Relaxed structures from a DFT study of interstitial B at the coincidence interface of C54 TiSi2(001) with Ta-terminated WC-type TaN(0001)

They can include metastable forms and reference structures, such as a clean host or a free molecule. Learned potentials proposed many of the starting structures, and made any amorphous part.

A periodic cell (BSi64Ti32), relaxed in r2SCAN:
97
Lattice="9.5577 0 0 4.7789 8.228 8.5215 4.7789 -8.228 8.5215" pbc="T T T"
Ti 7.411 0.013 0.725
Ti 2.632 0.014 0.75
Ti 6.221 -2.051 2.871
Ti 10.991 -2.05 2.867
Si 3.802 -0.694 2.903
Si 8.604 -0.709 2.858
Si 6.218 0.729 2.858
Si 11.02 0.716 2.904
Ti 3.829 2.067 2.867
Ti 8.599 2.067 2.871
Ti 7.414 -4.105 4.996
Ti 12.192 -4.091 4.993
Si 5.027 -2.762 4.995
Si 9.799 -2.771 4.993
Si 7.412 -1.322 4.996
Si 12.183 -1.33 5.006
Ti 5.024 0.017 4.997
Ti 9.798 0.011 4.997
Si 7.409 1.344 4.994
Si 12.196 1.353 5.004
Si 5.022 2.793 4.994
Si 9.793 2.784 4.996
Ti 7.407 4.132 4.996
Ti 12.186 4.119 4.993
Ti 11.026 -6.219 7.106
Ti 6.242 -6.141 7.126
Si 8.622 -4.823 7.127
Si 13.391 -4.806 7.114
Si 6.224 -3.369 7.124
Si 10.998 -3.384 7.125
Ti 8.61 -2.052 7.121
Ti 13.385 -2.048 7.122
Si 6.217 -0.713 7.116
Si 10.998 -0.709 7.124
Si 8.604 0.733 7.117
Si 13.382 0.73 7.125
Ti 6.211 2.067 7.121
Ti 10.993 2.064 7.122
Si 8.597 3.391 7.123
Si 13.381 3.406 7.123
Si 6.2 4.845 7.128
Si 10.987 4.827 7.114
Ti 8.58 6.157 7.125
Ti 13.353 6.236 7.106
Si 9.8 -6.884 9.246
Si 7.419 -2.766 9.247
Si 9.811 -1.331 9.245
Si 14.574 -1.314 9.243
Ti 7.41 0.015 9.235
Si 9.803 1.336 9.241
Si 14.567 1.353 9.244
Si 7.401 2.789 9.248
Si 12.184 5.455 9.25
Si 14.579 6.909 9.247
Si 7.43 -5.418 9.264
Si 12.193 -5.433 9.252
Ti 9.811 -4.102 9.255
Ti 14.584 -4.094 9.254
Si 12.19 -2.769 9.253
Ti 12.189 0.014 9.259
Si 12.187 2.792 9.254
Ti 9.794 4.12 9.254
Ti 14.567 4.131 9.255
Si 7.39 5.44 9.263
Si 14.674 -6.844 9.352
Si 9.704 6.865 9.353
Si 8.626 -0.682 11.342
Si 15.754 0.703 11.345
Si 10.996 -4.835 11.385
Si 15.77 -4.827 11.385
Si 8.612 -3.391 11.381
Si 13.373 -3.382 11.378
Ti 15.757 -2.057 11.351
Ti 10.994 -2.049 11.382
Si 13.388 -0.712 11.393
Si 10.99 0.732 11.395
Ti 8.621 2.073 11.351
Ti 13.384 2.065 11.383
Si 11.005 3.403 11.377
Si 15.766 3.412 11.38
Si 8.61 4.849 11.386
Si 13.383 4.858 11.386
Si 7.499 -1.491 13.347
Si 16.879 1.514 13.348
Si 9.815 -2.781 13.517
Si 14.57 -2.78 13.5
Si 12.186 -1.314 13.511
Ti 9.751 0.014 13.54
Ti 14.627 0.013 13.538
Si 12.191 1.335 13.511
Si 9.807 2.802 13.501
Si 14.562 2.803 13.518
B 16.969 0.01 14.713
Si 11.008 -0.719 15.651
Si 13.372 0.741 15.653
Si 15.549 -0.866 15.814
Si 18.388 0.887 15.815

A periodic cell (BN57Si84Ta76Ti42), relaxed in r2SCAN with the first 59 atoms held:
260
Lattice="11.873 4.1324 0 2.3153 12.3972 0 0.4343 0.3208 24.1686" pbc="T T T"
Si 9.677 5.184 0.043
Si 1.862 6.778 0.019
Si 11.534 9.243 0.044
Si 6.886 9.517 0.03
Si 9.254 13.651 0
Si 4.654 2.365 0.056
Si 4.646 5.151 0.074
Si 6.914 6.719 0.055
Si 11.966 6.687 0.053
Ti 7.105 4.066 0.214
Ti 4.449 7.797 0.209
Si 2.211 9.549 0.192
Ti 6.93 12.13 0.25
Si 11.642 14.684 0.176
Ti 2.358 3.856 0.275
Ti 9.185 8.05 0.252
Ti 11.47 12.011 0.262
Ti 2.332 12.211 0.251
Si 2.337 1.17 0.476
Si 9.191 10.695 0.472
N 4.454 2.196 20.539
N 1.575 2.393 20.547
N 8.96 4.377 20.502
N 6.085 4.59 20.497
N 3.201 4.788 20.518
N 10.556 6.762 20.51
N 7.686 6.989 20.485
N 4.837 7.207 20.481
N 1.982 7.398 20.511
N 12.201 9.172 20.499
N 9.325 9.377 20.541
N 6.466 9.595 20.469
N 3.54 9.807 20.475
N 8.063 11.978 20.526
N 5.159 12.203 20.525
N 12.563 14.166 20.527
N 9.671 14.342 20.477
N 14.159 16.542 20.509
N 10.945 11.767 20.552
Ta 7.452 3.585 21.884
Ta 4.952 8.907 21.865
Ta 6.556 11.261 21.943
Ta 8.157 13.649 21.947
Ta 4.6 3.892 22.011
Ta 1.677 4.059 21.974
Ta 11.893 5.793 21.985
Ta 8.993 6.063 21.969
Ta 6.201 6.26 21.992
Ta 3.402 6.442 21.974
Ta 10.73 8.451 21.969
Ta 7.803 8.623 21.984
Ta 2.095 9.028 22.011
Ta 12.369 10.837 21.98
Ta 3.634 11.432 21.972
Ta 11.091 13.462 21.982
Ta 12.641 15.888 22.016
Ta 2.965 1.464 22.104
Ta 9.436 11.041 22.095
Si 5.025 10.939 24.163
Ti 3.354 5.912 2.212
Ti 8.178 5.919 2.207
Si 8.244 3.177 2.302
Si 0.969 4.545 2.291
Si 5.744 4.511 2.285
Si 10.535 4.5 2.308
Si 5.789 7.314 2.281
Si 10.56 7.294 2.264
Si 3.288 8.651 2.29
Ti 5.718 10.044 2.282
Si 12.852 11.466 2.318
Ti 8.126 14.19 2.308
Ti 1.021 1.815 2.394
Si 3.481 3.146 2.381
Si 8.052 8.691 2.359
Ti 10.506 10.021 2.388
Si 3.419 11.449 2.372
Si 8.092 11.465 2.421
Si 5.758 12.781 2.425
Si 10.43 12.789 2.401
Ti 12.861 14.185 2.367
Si 3.358 4.538 4.448
Si 8.122 4.536 4.433
Ti 5.772 5.903 4.434
Ti 10.537 5.914 4.433
Si 3.421 7.278 4.416
Si 8.187 7.282 4.419
Si 5.704 8.629 4.416
Ti 3.358 10.023 4.44
Si 1.007 0.388 4.477
Ti 3.414 1.793 4.52
Si 1.063 3.208 4.497
Si 5.836 3.193 4.471
Si 10.471 8.619 4.481
Ti 8.111 10.037 4.49
Ti 12.878 10.042 4.457
Si 5.758 11.401 4.474
Si 10.509 11.433 4.489
Si 8.077 12.82 4.504
Si 12.831 12.789 4.469
Ti 10.48 14.209 4.478
Si 12.878 15.575 4.474
Ti 6.928 7.949 6.541
Si 4.571 9.311 6.528
Si 2.16 2.475 6.638
Si 6.93 2.468 6.635
Ti 4.58 3.833 6.612
Ti 9.351 3.838 6.612
Si 2.225 5.203 6.619
Si 6.995 5.204 6.604
Si 11.749 5.263 6.579
Si 4.52 6.54 6.568
Si 9.281 6.54 6.562
Ti 2.179 7.929 6.562
Ti 11.682 7.968 6.623
Si 9.339 9.355 6.586
Si 2.151 10.701 6.563
Si 6.906 10.746 6.582
Si 11.654 10.701 6.582
Ti 4.553 12.109 6.571
Ti 9.303 12.129 6.604
Si 6.967 13.516 6.634
Si 11.698 13.491 6.576
Si 2.271 9.332 8.642
Si 6.918 9.377 8.631
Si 4.561 10.643 8.61
Si 2.313 1.091 8.688
Si 2.106 6.558 8.732
Si 6.874 6.585 8.678
Ti 4.566 7.931 8.686
Ti 9.331 7.932 8.67
Si 9.233 10.704 8.682
Ti 11.66 12.097 8.68
Ti 14.033 16.252 8.659
Si 4.582 2.445 8.786
Ti 2.179 3.832 8.843
Si 4.631 5.24 8.762
Si 9.388 5.201 8.791
Si 11.669 6.596 8.794
Si 11.663 9.379 8.754
Ti 6.949 12.111 8.76
Si 9.38 13.504 8.764
Si 11.694 14.808 8.755
Ti 7.008 3.834 8.855
Si 8.043 8.651 10.589
Si 3.531 11.541 10.56
Ti 1.18 1.726 10.807
Ti 3.219 5.618 10.842
Ti 8.015 5.968 10.805
Ti 10.299 9.939 10.819
Ti 5.688 10.039 10.822
Si 12.809 11.546 10.842
Ti 13.117 14.256 10.812
Si 10.417 12.605 10.895
Ti 8.243 14.367 10.865
Si 3.467 3.019 10.999
Si 8.514 3.044 11.03
Si 5.735 4.631 11.01
Si 10.748 4.618 11.007
Si 10.346 7.173 11.03
Si 5.868 7.489 11.014
Si 3.402 8.164 10.972
Si 5.786 12.672 11.012
Si 12.528 8.778 11.062
Si 8.057 11.495 11.065
B 3.483 9.95 11.717
Ta 7.818 8.661 13.142
Ta 3 1.51 13.248
Ta 4.581 3.869 13.246
Ta 12.347 10.775 13.239
Ta 3.655 11.544 13.228
Ta 11.028 13.495 13.219
Ta 7.381 3.675 13.26
Ta 1.781 4.052 13.279
Ta 11.934 5.829 13.275
Ta 9.11 6.067 13.272
Ta 6.186 6.232 13.251
Ta 3.331 6.518 13.349
Ta 10.746 8.453 13.267
Ta 4.917 8.891 13.279
Ta 2.026 9.069 13.294
Ta 9.477 11.081 13.266
Ta 6.561 11.275 13.304
Ta 12.573 15.812 13.264
Ta 8.162 13.602 13.375
N 1.588 2.405 14.738
N 8.938 4.379 14.73
N 6.067 4.598 14.747
N 10.579 6.788 14.749
N 7.705 6.994 14.69
N 12.236 9.141 14.737
N 9.328 9.384 14.692
N 6.438 9.595 14.708
N 3.542 9.833 14.735
N 10.95 11.778 14.719
N 5.165 12.216 14.733
N 12.547 14.157 14.736
N 9.663 14.387 14.742
N 14.138 16.555 14.723
N 4.471 2.203 14.757
N 3.219 4.819 14.758
N 4.84 7.209 14.757
N 1.929 7.412 14.767
N 8.058 11.955 14.772
Ta 7.824 8.654 16.14
Ta 2.968 1.472 16.182
Ta 7.465 3.649 16.169
Ta 4.583 3.865 16.183
Ta 1.71 4.077 16.182
Ta 11.958 5.825 16.174
Ta 9.08 6.048 16.164
Ta 6.206 6.267 16.165
Ta 3.325 6.477 16.189
Ta 10.703 8.436 16.17
Ta 4.939 8.875 16.164
Ta 2.054 9.089 16.179
Ta 12.318 10.825 16.175
Ta 9.44 11.037 16.176
Ta 6.552 11.259 16.177
Ta 3.664 11.486 16.164
Ta 11.05 13.432 16.169
Ta 8.167 13.649 16.193
Ta 12.654 15.832 16.169
N 4.464 2.194 17.638
N 1.587 2.41 17.636
N 8.965 4.374 17.616
N 6.084 4.59 17.619
N 3.206 4.803 17.633
N 10.58 6.768 17.622
N 7.704 6.99 17.61
N 4.827 7.203 17.616
N 1.942 7.417 17.63
N 12.201 9.157 17.627
N 9.321 9.378 17.619
N 6.445 9.594 17.608
N 3.553 9.816 17.614
N 10.937 11.764 17.627
N 8.057 11.979 17.631
N 5.166 12.207 17.628
N 12.547 14.16 17.624
N 9.67 14.372 17.624
N 14.157 16.553 17.622
Ta 4.942 8.87 19.047
Ta 2.964 1.469 19.101
Ta 7.466 3.642 19.058
Ta 4.583 3.858 19.083
Ta 1.703 4.076 19.084
Ta 11.955 5.821 19.08
Ta 9.081 6.041 19.066
Ta 6.202 6.256 19.06
Ta 3.327 6.467 19.075
Ta 10.698 8.435 19.076
Ta 7.826 8.656 19.059
Ta 2.058 9.084 19.075
Ta 12.321 10.822 19.08
Ta 9.443 11.04 19.096
Ta 6.556 11.262 19.069
Ta 3.668 11.48 19.068
Ta 11.054 13.426 19.076
Ta 8.168 13.644 19.078
Ta 12.661 15.824 19.075

A periodic cell (BN57Si84Ta76Ti42), relaxed in r2SCAN with the first 59 atoms held:
260
Lattice="11.873 4.1324 0 2.3153 12.3972 0 0.4343 0.3208 24.1686" pbc="T T T"
Si 9.677 5.184 0.043
Si 1.862 6.778 0.019
Si 11.534 9.243 0.044
Si 6.886 9.517 0.03
Si 9.254 13.651 0
Si 4.654 2.365 0.056
Si 4.646 5.151 0.074
Si 6.914 6.719 0.055
Si 11.966 6.687 0.053
Ti 7.105 4.066 0.214
Ti 4.449 7.797 0.209
Si 2.211 9.549 0.192
Ti 6.93 12.13 0.25
Si 11.642 14.684 0.176
Ti 2.358 3.856 0.275
Ti 9.185 8.05 0.252
Ti 11.47 12.011 0.262
Ti 2.332 12.211 0.251
Si 2.337 1.17 0.476
Si 9.191 10.695 0.472
N 4.454 2.196 20.539
N 1.575 2.393 20.547
N 8.96 4.377 20.502
N 6.085 4.59 20.497
N 3.201 4.788 20.518
N 10.556 6.762 20.51
N 7.686 6.989 20.485
N 4.837 7.207 20.481
N 1.982 7.398 20.511
N 12.201 9.172 20.499
N 9.325 9.377 20.541
N 6.466 9.595 20.469
N 3.54 9.807 20.475
N 8.063 11.978 20.526
N 5.159 12.203 20.525
N 12.563 14.166 20.527
N 9.671 14.342 20.477
N 14.159 16.542 20.509
N 10.945 11.767 20.552
Ta 7.452 3.585 21.884
Ta 4.952 8.907 21.865
Ta 6.556 11.261 21.943
Ta 8.157 13.649 21.947
Ta 4.6 3.892 22.011
Ta 1.677 4.059 21.974
Ta 11.893 5.793 21.985
Ta 8.993 6.063 21.969
Ta 6.201 6.26 21.992
Ta 3.402 6.442 21.974
Ta 10.73 8.451 21.969
Ta 7.803 8.623 21.984
Ta 2.095 9.028 22.011
Ta 12.369 10.837 21.98
Ta 3.634 11.432 21.972
Ta 11.091 13.462 21.982
Ta 12.641 15.888 22.016
Ta 2.965 1.464 22.104
Ta 9.436 11.041 22.095
Si 5.025 10.939 24.163
Ti 3.355 5.93 2.218
Ti 8.179 5.934 2.204
Si 8.245 3.191 2.304
Si 5.744 4.529 2.287
Si 10.535 4.515 2.311
Si 0.971 4.561 2.293
Si 5.79 7.33 2.281
Si 10.562 7.309 2.269
Si 3.29 8.67 2.299
Ti 5.719 10.063 2.282
Si 12.855 11.485 2.324
Ti 8.127 14.208 2.311
Ti 1.022 1.833 2.397
Si 3.481 3.166 2.388
Si 8.051 8.711 2.352
Ti 10.509 10.039 2.393
Si 3.418 11.466 2.384
Si 8.097 11.484 2.42
Si 5.761 12.8 2.427
Si 10.429 12.807 2.401
Ti 12.863 14.2 2.374
Si 8.107 4.56 4.427
Ti 5.754 5.93 4.44
Ti 10.53 5.932 4.441
Si 3.402 7.303 4.431
Si 8.173 7.303 4.406
Si 5.69 8.654 4.41
Si 0.992 0.414 4.486
Ti 3.399 1.813 4.526
Si 1.056 3.233 4.509
Si 5.819 3.217 4.474
Si 3.339 4.561 4.46
Si 10.47 8.638 4.484
Ti 3.341 10.047 4.465
Ti 8.099 10.058 4.486
Ti 12.867 10.066 4.465
Si 5.743 11.425 4.474
Si 10.501 11.457 4.492
Si 8.064 12.843 4.504
Si 12.823 12.81 4.484
Ti 10.47 14.232 4.484
Si 12.871 15.594 4.486
Si 9.273 6.596 6.537
Ti 6.928 7.991 6.524
Si 4.57 9.317 6.529
Si 6.917 2.502 6.632
Ti 4.567 3.873 6.624
Ti 9.33 3.876 6.603
Si 2.217 5.25 6.641
Si 6.975 5.239 6.599
Si 11.742 5.283 6.611
Si 4.501 6.578 6.59
Ti 2.174 7.982 6.593
Ti 11.673 7.999 6.642
Si 9.34 9.401 6.571
Si 11.652 10.749 6.595
Si 2.145 10.768 6.606
Si 6.899 10.782 6.579
Ti 4.55 12.155 6.57
Ti 9.295 12.162 6.604
Si 11.696 13.531 6.589
Si 6.958 13.551 6.638
Si 2.145 2.503 6.653
Si 6.939 9.396 8.624
Si 4.652 10.664 8.55
Si 2.281 1.096 8.721
Si 9.291 5.282 8.713
Si 6.83 6.642 8.653
Ti 9.298 7.987 8.655
Si 2.23 9.403 8.691
Si 9.234 10.735 8.674
Ti 11.662 12.152 8.709
Si 11.667 14.869 8.742
Si 4.527 2.482 8.787
Ti 6.952 3.871 8.841
Si 4.588 5.277 8.772
Si 2.087 6.624 8.775
Si 11.627 6.638 8.829
Ti 4.522 7.987 8.757
Si 11.664 9.438 8.757
Ti 6.945 12.142 8.768
Si 9.355 13.54 8.763
Ti 14.006 16.311 8.77
Ti 2.145 3.872 8.87
Si 3.657 11.367 10.524
Si 8.004 8.652 10.588
Ti 1.126 1.727 10.82
Ti 7.938 6.031 10.783
Ti 10.3 9.986 10.82
Ti 5.771 10.064 10.813
Ti 13.062 14.359 10.818
Si 10.184 4.863 10.945
Ti 3.256 5.759 10.858
Si 12.862 11.678 10.907
Si 10.364 12.622 10.894
Ti 8.167 14.377 10.857
Si 3.409 3.104 11.009
Si 5.714 4.639 11.005
Si 10.26 7.346 10.998
Si 5.67 7.456 11.033
Si 3.417 8.633 11.049
Si 5.8 12.712 11.009
Si 10.687 15.282 11.016
Si 12.559 8.862 11.061
Si 8.056 11.553 11.085
B 14.127 16.412 11.533
Ta 7.83 8.652 13.142
Ta 3.677 11.454 13.15
Ta 3.003 1.498 13.235
Ta 4.589 3.86 13.247
Ta 6.189 6.229 13.244
Ta 12.366 10.752 13.241
Ta 11.042 13.483 13.223
Ta 12.611 15.799 13.246
Ta 7.379 3.667 13.266
Ta 1.778 4.032 13.271
Ta 11.935 5.779 13.28
Ta 9.102 6.067 13.254
Ta 10.76 8.445 13.269
Ta 4.945 8.859 13.294
Ta 2.02 9.011 13.261
Ta 9.486 11.072 13.272
Ta 6.558 11.256 13.302
Ta 3.341 6.495 13.384
Ta 8.164 13.592 13.366
N 1.585 2.387 14.73
N 8.946 4.373 14.719
N 6.069 4.59 14.748
N 10.586 6.776 14.742
N 7.71 6.984 14.692
N 12.242 9.129 14.742
N 9.334 9.375 14.693
N 6.455 9.583 14.71
N 3.549 9.806 14.712
N 10.956 11.767 14.72
N 5.16 12.199 14.71
N 12.55 14.148 14.724
N 9.673 14.38 14.735
N 14.155 16.522 14.703
N 4.474 2.191 14.752
N 3.22 4.803 14.763
N 4.853 7.198 14.764
N 1.928 7.407 14.768
N 8.064 11.947 14.77
Ta 7.832 8.646 16.142
Ta 3.67 11.469 16.146
Ta 2.969 1.459 16.174
Ta 7.47 3.643 16.165
Ta 4.586 3.854 16.184
Ta 1.713 4.064 16.181
Ta 11.963 5.811 16.168
Ta 9.087 6.038 16.158
Ta 6.213 6.258 16.167
Ta 3.329 6.467 16.194
Ta 10.707 8.425 16.169
Ta 4.946 8.866 16.164
Ta 2.059 9.081 16.17
Ta 12.321 10.816 16.177
Ta 9.444 11.03 16.177
Ta 6.557 11.251 16.172
Ta 11.054 13.425 16.166
Ta 8.171 13.641 16.19
Ta 12.66 15.82 16.159
N 4.465 2.186 17.635
N 1.589 2.401 17.632
N 8.969 4.367 17.611
N 6.087 4.583 17.618
N 3.207 4.795 17.634
N 10.584 6.759 17.619
N 7.709 6.983 17.61
N 4.83 7.196 17.617
N 1.945 7.412 17.629
N 12.204 9.149 17.626
N 9.325 9.372 17.619
N 6.448 9.589 17.608
N 3.556 9.81 17.608
N 10.94 11.759 17.626
N 8.06 11.973 17.629
N 5.167 12.199 17.62
N 12.552 14.154 17.619
N 9.673 14.367 17.622
N 14.162 16.543 17.613
Ta 4.944 8.867 19.047
Ta 2.965 1.464 19.098
Ta 7.468 3.638 19.056
Ta 4.585 3.853 19.082
Ta 1.704 4.072 19.084
Ta 11.957 5.816 19.077
Ta 9.083 6.037 19.064
Ta 6.204 6.252 19.06
Ta 3.329 6.464 19.076
Ta 10.7 8.431 19.075
Ta 7.827 8.653 19.059
Ta 2.06 9.081 19.072
Ta 12.322 10.819 19.08
Ta 9.445 11.037 19.096
Ta 6.557 11.259 19.067
Ta 3.669 11.476 19.063
Ta 11.056 13.423 19.075
Ta 8.169 13.641 19.076
Ta 12.663 15.82 19.071

A periodic cell (BN57Si84Ta76Ti42), relaxed in r2SCAN with the first 59 atoms held:
260
Lattice="11.873 4.1324 0 2.3153 12.3972 0 0.4343 0.3208 24.1686" pbc="T T T"
Si 9.677 5.184 0.043
Si 1.862 6.778 0.019
Si 11.534 9.243 0.044
Si 6.886 9.517 0.03
Si 9.254 13.651 0
Si 4.654 2.365 0.056
Si 4.646 5.151 0.074
Si 6.914 6.719 0.055
Si 11.966 6.687 0.053
Ti 7.105 4.066 0.214
Ti 4.449 7.797 0.209
Si 2.211 9.549 0.192
Ti 6.93 12.13 0.25
Si 11.642 14.684 0.176
Ti 2.358 3.856 0.275
Ti 9.185 8.05 0.252
Ti 11.47 12.011 0.262
Ti 2.332 12.211 0.251
Si 2.337 1.17 0.476
Si 9.191 10.695 0.472
N 4.454 2.196 20.539
N 1.575 2.393 20.547
N 8.96 4.377 20.502
N 6.085 4.59 20.497
N 3.201 4.788 20.518
N 10.556 6.762 20.51
N 7.686 6.989 20.485
N 4.837 7.207 20.481
N 1.982 7.398 20.511
N 12.201 9.172 20.499
N 9.325 9.377 20.541
N 6.466 9.595 20.469
N 3.54 9.807 20.475
N 8.063 11.978 20.526
N 5.159 12.203 20.525
N 12.563 14.166 20.527
N 9.671 14.342 20.477
N 14.159 16.542 20.509
N 10.945 11.767 20.552
Ta 7.452 3.585 21.884
Ta 4.952 8.907 21.865
Ta 6.556 11.261 21.943
Ta 8.157 13.649 21.947
Ta 4.6 3.892 22.011
Ta 1.677 4.059 21.974
Ta 11.893 5.793 21.985
Ta 8.993 6.063 21.969
Ta 6.201 6.26 21.992
Ta 3.402 6.442 21.974
Ta 10.73 8.451 21.969
Ta 7.803 8.623 21.984
Ta 2.095 9.028 22.011
Ta 12.369 10.837 21.98
Ta 3.634 11.432 21.972
Ta 11.091 13.462 21.982
Ta 12.641 15.888 22.016
Ta 2.965 1.464 22.104
Ta 9.436 11.041 22.095
Si 5.025 10.939 24.163
Ti 3.346 5.901 2.206
Ti 8.168 5.908 2.206
Si 8.234 3.167 2.302
Si 0.96 4.53 2.285
Si 5.735 4.5 2.284
Si 10.527 4.488 2.306
Si 5.781 7.304 2.283
Si 10.551 7.282 2.262
Si 3.28 8.643 2.289
Ti 5.708 10.03 2.281
Si 12.842 11.454 2.311
Ti 8.115 14.177 2.31
Ti 1.012 1.801 2.391
Si 3.47 3.131 2.379
Si 8.041 8.68 2.357
Ti 10.498 10.009 2.385
Si 3.408 11.432 2.377
Si 8.083 11.45 2.421
Si 5.747 12.763 2.423
Si 10.421 12.78 2.396
Ti 12.851 14.176 2.362
Si 3.351 4.522 4.436
Si 8.099 4.524 4.43
Ti 5.754 5.891 4.436
Ti 10.519 5.898 4.426
Si 3.406 7.26 4.405
Si 8.168 7.269 4.417
Si 5.683 8.617 4.422
Ti 12.861 10.027 4.444
Si 12.806 12.78 4.448
Ti 3.4 1.772 4.514
Si 1.051 3.19 4.486
Si 5.816 3.179 4.474
Si 10.451 8.605 4.473
Ti 3.339 10.005 4.452
Ti 8.093 10.023 4.493
Si 5.744 11.386 4.475
Si 10.485 11.42 4.481
Si 3.308 12.769 4.473
Si 8.056 12.803 4.508
Ti 10.455 14.198 4.474
Si 12.858 15.563 4.472
Ti 2.161 7.925 6.521
Ti 6.909 7.932 6.543
Si 2.138 2.43 6.625
Ti 4.547 3.808 6.61
Ti 9.318 3.813 6.607
Si 2.192 5.16 6.585
Si 6.966 5.187 6.61
Si 11.722 5.227 6.57
Si 4.497 6.529 6.575
Si 9.256 6.509 6.551
Ti 11.66 7.928 6.6
Si 4.568 9.31 6.553
Si 9.315 9.326 6.588
Si 2.124 10.687 6.566
Si 6.876 10.719 6.588
Si 11.642 10.675 6.55
Ti 4.526 12.082 6.57
Ti 9.284 12.107 6.608
Si 6.944 13.493 6.641
Si 11.684 13.481 6.554
Si 9.213 14.842 6.641
Si 2.174 6.539 8.61
Si 2.182 9.302 8.643
Si 6.885 9.341 8.641
Si 4.524 10.658 8.65
Ti 11.587 12.072 8.62
Si 2.266 1.046 8.695
Si 6.839 6.578 8.686
Ti 4.521 7.932 8.731
Ti 9.291 7.888 8.666
Si 11.586 9.312 8.693
Si 9.18 10.677 8.695
Ti 14.012 16.222 8.662
Si 4.524 2.423 8.791
Ti 2.141 3.796 8.812
Si 4.596 5.21 8.754
Si 9.363 5.163 8.789
Si 11.628 6.529 8.757
Ti 6.901 12.079 8.785
Si 9.328 13.476 8.784
Si 11.647 14.775 8.754
Ti 6.969 3.818 8.858
Si 12.619 11.045 10.512
Si 7.995 8.566 10.595
Si 3.364 11.367 10.62
Ti 1.142 1.707 10.799
Ti 3.204 5.764 10.817
Ti 7.987 5.913 10.808
Ti 10.281 9.875 10.805
Ti 5.746 10.022 10.822
Ti 12.93 13.994 10.831
Si 10.484 12.55 10.925
Ti 8.184 14.362 10.859
Si 3.397 3.085 10.996
Si 8.498 3.06 11.033
Si 5.694 4.623 11.006
Si 10.736 4.56 10.996
Si 10.311 7.125 11.031
Si 5.66 7.395 11.005
Si 12.511 8.585 11.007
Si 3.497 8.706 11.008
Si 5.712 12.63 11.036
Si 8.063 11.547 11.067
B 2.067 7.585 11.779
Ta 7.837 8.659 13.145
Ta 2.98 1.509 13.231
Ta 4.566 3.874 13.245
Ta 6.179 6.23 13.245
Ta 12.355 10.845 13.198
Ta 3.696 11.481 13.161
Ta 11.022 13.52 13.247
Ta 7.374 3.671 13.27
Ta 1.768 4.054 13.269
Ta 11.926 5.796 13.271
Ta 9.104 6.058 13.273
Ta 10.751 8.444 13.26
Ta 4.975 8.877 13.313
Ta 9.482 11.081 13.256
Ta 6.559 11.267 13.303
Ta 12.596 15.811 13.258
Ta 3.326 6.537 13.387
Ta 2.067 9.142 13.376
Ta 8.153 13.602 13.372
N 4.467 2.204 14.749
N 1.584 2.407 14.726
N 8.941 4.376 14.731
N 6.065 4.601 14.747
N 10.585 6.787 14.741
N 7.712 6.993 14.693
N 12.236 9.173 14.718
N 9.337 9.387 14.688
N 6.464 9.599 14.723
N 10.956 11.79 14.717
N 5.167 12.214 14.713
N 14.154 16.545 14.707
N 3.214 4.829 14.764
N 4.855 7.213 14.78
N 1.937 7.439 14.775
N 3.584 9.837 14.76
N 8.065 11.959 14.771
N 12.541 14.17 14.766
N 9.657 14.393 14.754
Ta 7.836 8.655 16.145
Ta 2.968 1.476 16.174
Ta 7.465 3.653 16.172
Ta 4.581 3.868 16.183
Ta 1.709 4.085 16.174
Ta 11.963 5.827 16.167
Ta 9.085 6.05 16.163
Ta 6.212 6.267 16.17
Ta 3.33 6.482 16.204
Ta 10.709 8.441 16.162
Ta 4.953 8.878 16.179
Ta 2.062 9.098 16.202
Ta 12.321 10.833 16.17
Ta 9.446 11.041 16.173
Ta 6.561 11.263 16.177
Ta 3.674 11.489 16.16
Ta 11.049 13.438 16.178
Ta 8.166 13.652 16.193
Ta 12.659 15.837 16.172
N 4.463 2.196 17.636
N 1.589 2.413 17.63
N 8.967 4.377 17.617
N 6.085 4.591 17.622
N 3.205 4.803 17.634
N 10.584 6.771 17.618
N 7.709 6.99 17.612
N 4.833 7.204 17.625
N 1.943 7.42 17.636
N 12.203 9.161 17.622
N 9.327 9.38 17.618
N 6.453 9.598 17.614
N 3.562 9.823 17.623
N 10.939 11.767 17.627
N 8.061 11.981 17.631
N 5.169 12.211 17.624
N 12.548 14.165 17.632
N 9.669 14.375 17.627
N 14.162 16.556 17.619
Ta 2.965 1.47 19.098
Ta 7.467 3.643 19.059
Ta 4.584 3.858 19.082
Ta 1.704 4.077 19.082
Ta 11.957 5.823 19.078
Ta 9.083 6.042 19.066
Ta 6.204 6.256 19.062
Ta 3.329 6.468 19.079
Ta 10.701 8.436 19.073
Ta 7.829 8.658 19.06
Ta 4.946 8.871 19.053
Ta 2.06 9.086 19.081
Ta 12.321 10.824 19.08
Ta 9.445 11.041 19.096
Ta 6.558 11.264 19.069
Ta 3.67 11.483 19.068
Ta 11.054 13.427 19.079
Ta 8.168 13.646 19.078
Ta 12.662 15.826 19.077
